Relaxed surfaces of B6O (R-3m)

Miller indices refer to the conventional cell with roughly a = 5.4 Å, c = 12.3 Å. A slab's termination, or an adsorbate's site, needn't be the most stable one. Unless it was free, the lattice is the bulk crystal's, which may come from another functional.

A (10-11) slab (24 B and 4 O atoms), relaxed in RPBE:
28
Lattice="5.1868 0 0 -2.3523 4.6227 0 0 0 20.8907" pbc="T T F"
O -0.957 3.767 6.584
B 3.51 1.028 6.945
B 2.128 1.875 6.959
B 2.035 0.162 7.336
B 3.613 2.735 7.336
B -0.626 1.449 8.231
B 1.26 4.524 8.231
B 1.083 1.448 8.257
B 2.036 3.001 8.257
B 2.065 0.225 9.132
B 3.57 2.68 9.132
B 3.58 0.985 9.657
B 2.021 1.941 9.701
O -0.9 3.732 9.936
O 4.217 0.595 10.955
B 1.295 2.386 11.19
B -0.264 3.342 11.234
B -0.253 1.647 11.759
B 1.252 4.102 11.759
B 1.281 1.326 12.633
B 2.234 2.879 12.633
B -1.244 2.878 12.66
B -0.295 4.426 12.66
B -0.296 1.592 13.555
B 1.282 4.165 13.555
B 1.189 2.452 13.931
B -0.193 3.299 13.945
O 4.273 0.56 14.306

A (10-11) slab with N added as an adsorbate (24 B, 1 N and 4 O atoms), relaxed in RPBE with the first 14 atoms held:
29
Lattice="5.1868 0 0 -2.3523 4.6227 0 0 0 20.8907" pbc="T T F"
O -0.957 3.767 5.334
B 3.51 1.028 5.695
B 2.128 1.875 5.709
B 2.035 0.162 6.086
B 3.613 2.735 6.086
B -0.626 1.449 6.981
B 1.083 1.448 7.007
B 2.036 3.001 7.007
B 1.26 4.524 6.981
B 2.065 0.225 7.882
B 3.57 2.68 7.882
B 3.58 0.985 8.407
B 2.021 1.941 8.451
O -0.9 3.732 8.686
O 4.201 0.575 9.711
B 1.306 2.4 9.938
B -0.269 3.358 9.992
B -0.262 1.635 10.467
B 1.238 4.082 10.567
B 1.285 1.32 11.355
B -1.256 2.874 11.377
B 2.242 2.866 11.411
B -0.318 4.428 11.427
B -0.298 1.579 12.152
B 1.311 4.212 12.509
B 1.243 2.306 12.747
B -0.35 3.279 12.754
O 4.337 0.663 13.048
N 0.761 3.302 13.68
